Relaxed structures: CaZrFe4Si4

One point defect at a time was put into CaZrFe4Si4: Si vacancy (4-fold site); Zr-on-Fe antisite; Zr vacancy. The perfect cell has 40 atoms. Its lattice was held, and the atoms relaxed.

CaZrFe4Si4 (P4/mmm), spin-polarized, relaxed in PBEsol:
{"group": "P4/mmm", "cell": {"a": 3.858, "c": 9.471}, "sites": [["Ca", "1a", 0, 0, 0], ["Fe", "4i", 0, 0.5, 0.2598], ["Si", "2g", 0, 0, 0.3742], ["Si", "2h", 0.5, 0.5, 0.1383], ["Zr", "1d", 0.5, 0.5, 0.5]]}

CaZrFe4Si4 (P4/mmm), spin-polarized, relaxed in r2SCAN (doubtful):
{"group": "P4/mmm", "cell": {"a": 3.776, "c": 10.512}, "sites": [["Ca", "1a", 0, 0, 0], ["Fe", "4i", 0, 0.5, 0.2553], ["Si", "2g", 0, 0, 0.3902], ["Si", "2h", 0.5, 0.5, 0.1172], ["Zr", "1d", 0.5, 0.5, 0.5]]}

A neutral Si vacancy (4-fold site) in CaZrFe4Si4 (P4/mmm), 40-atom cell, spin-polarized, relaxed in PBEsol:
{"group": "I4mm", "cell": {"a": 7.716, "c": 18.941}, "sites": [["Ca", "8c", 0.2477, 0.2477, 0.2496], ["Fe", "8d", 0, 0.2238, 0.3769], ["Fe", "8d", 0, 0.2501, 0.6212], ["Fe", "8d", 0, 0.2515, 0.8798], ["Fe", "8d", 0, 0.253, 0.1197], ["Si", "2a", 0, 0, 0.1745], ["Si", "2a", 0, 0, 0.6821], ["Si", "2a", 0, 0, 0.8186], ["Si", "4b", 0, 0.5, 0.1825], ["Si", "4b", 0, 0.5, 0.32], ["Si", "8c", 0.2481, 0.2481, 0.9384], ["Si", "8c", 0.2487, 0.2487, 0.5631], ["Zr", "2a", 0, 0, 0.0025], ["Zr", "2a", 0, 0, 0.5028], ["Zr", "4b", 0, 0.5, 0.0004]]}

A neutral Si vacancy (4-fold site) in CaZrFe4Si4 (P4/mmm), 40-atom cell, spin-polarized, relaxed in r2SCAN (doubtful):
{"group": "I4mm", "cell": {"a": 7.552, "c": 21.023}, "sites": [["Ca", "8c", 0.2407, 0.2407, 0.2508], ["Fe", "8d", 0, 0.2417, 0.3779], ["Fe", "8d", 0, 0.247, 0.6231], ["Fe", "8d", 0, 0.2498, 0.8777], ["Fe", "8d", 0, 0.26, 0.1194], ["Si", "2a", 0, 0, 0.1791], ["Si", "2a", 0, 0, 0.6936], ["Si", "2a", 0, 0, 0.8079], ["Si", "4b", 0, 0.5, 0.1916], ["Si", "4b", 0, 0.5, 0.3093], ["Si", "8c", 0.2481, 0.2481, 0.5549], ["Si", "8c", 0.2496, 0.2496, 0.4452], ["Zr", "2a", 0, 0, 0.0008], ["Zr", "2a", 0, 0, 0.499], ["Zr", "4b", 0, 0.5, 0.0013]]}

A neutral Zr-on-Fe antisite in CaZrFe4Si4 (P4/mmm), 40-atom cell, spin-polarized, relaxed in PBEsol:
{"group": "Imm2", "cell": {"a": 7.716, "b": 7.716, "c": 18.941}, "sites": [["Ca", "4c", 0.2398, 0, 0.7468], ["Ca", "4c", 0.2442, 0.5, 0.7453], ["Fe", "2a", 0, 0, 0.122], ["Fe", "2a", 0, 0, 0.6196], ["Fe", "2a", 0, 0, 0.8801], ["Fe", "2b", 0, 0.5, 0.1231], ["Fe", "2b", 0, 0.5, 0.3829], ["Fe", "2b", 0, 0.5, 0.6189], ["Fe", "2b", 0, 0.5, 0.8738], ["Fe", "8e", 0.2457, 0.2472, 0.3795], ["Fe", "8e", 0.2489, 0.2494, 0.1205], ["Si", "4c", 0.2204, 0.5, 0.9438], ["Si", "4c", 0.2468, 0.5, 0.0657], ["Si", "4c", 0.2473, 0, 0.0638], ["Si", "4c", 0.2486, 0, 0.9378], ["Si", "4d", 0, 0.2478, 0.8183], ["Si", "4d", 0, 0.2496, 0.6794], ["Si", "4d", 0, 0.2506, 0.181], ["Si", "4d", 0, 0.2826, 0.3095], ["Zr", "2a", 0, 0, 0.3768], ["Zr", "4d", 0, 0.244, 0.0032], ["Zr", "4d", 0, 0.2579, 0.5065]]}

A neutral Zr vacancy in CaZrFe4Si4 (P4/mmm), 40-atom cell, spin-polarized, relaxed in PBEsol:
{"group": "I4/mmm", "cell": {"a": 7.716, "c": 18.941}, "sites": [["Ca", "8f", 0.25, 0.25, 0.25], ["Fe", "16n", 0, 0.2472, 0.3781], ["Fe", "16n", 0, 0.2505, 0.1196], ["Si", "4e", 0, 0, 0.18], ["Si", "4e", 0, 0, 0.3159], ["Si", "8g", 0, 0.5, 0.181], ["Si", "16m", 0.2486, 0.2486, 0.4376], ["Zr", "2a", 0, 0, 0], ["Zr", "4c", 0, 0.5, 0]]}

A neutral Zr vacancy in CaZrFe4Si4 (P4/mmm), 40-atom cell, spin-polarized, relaxed in r2SCAN (doubtful):
{"group": "I4/mmm", "cell": {"a": 7.552, "c": 21.023}, "sites": [["Ca", "8f", 0.25, 0.25, 0.25], ["Fe", "16n", 0, 0.247, 0.1226], ["Fe", "16n", 0, 0.2548, 0.3777], ["Si", "4e", 0, 0, 0.1924], ["Si", "4e", 0, 0, 0.3114], ["Si", "8g", 0, 0.5, 0.1911], ["Si", "16m", 0.2475, 0.2475, 0.4451], ["Zr", "2a", 0, 0, 0], ["Zr", "4c", 0, 0.5, 0]]}
